Relaxed surfaces of MoTi3C4 (Pm-3m)

Miller indices refer to the conventional cell with roughly a = 4.3 Å. A slab's termination, or an adsorbate's site, needn't be the most stable one. Unless it was free, the lattice is the bulk crystal's, which may come from another functional.

A (100) slab (12 C, 3 Mo and 9 Ti atoms), relaxed in r2SCAN with the first 8 atoms held:
24
Lattice="4.3253 0 0 0 4.3253 0 0 0 25.5133" pbc="T T F"
C 0 0 11.675
Ti 2.163 0 11.675
Ti 0 2.163 11.675
C 2.163 2.163 11.675
Mo 0 0 13.838
C 2.163 0 13.838
C 0 2.163 13.838
Ti 2.163 2.163 13.838
C 0 0 7.32
C 2.163 2.163 7.341
Ti 2.163 0 7.431
Ti 0 2.163 7.431
Mo 0 0 9.515
C 2.163 0 9.498
C 0 2.163 9.498
Ti 2.163 2.163 9.536
C 0 0 16.028
Ti 2.163 0 15.955
Ti 0 2.163 15.955
C 2.163 2.163 16.022
Mo 0 0 17.995
Ti 2.163 2.163 18.075
C 2.163 0 18.191
C 0 2.163 18.191
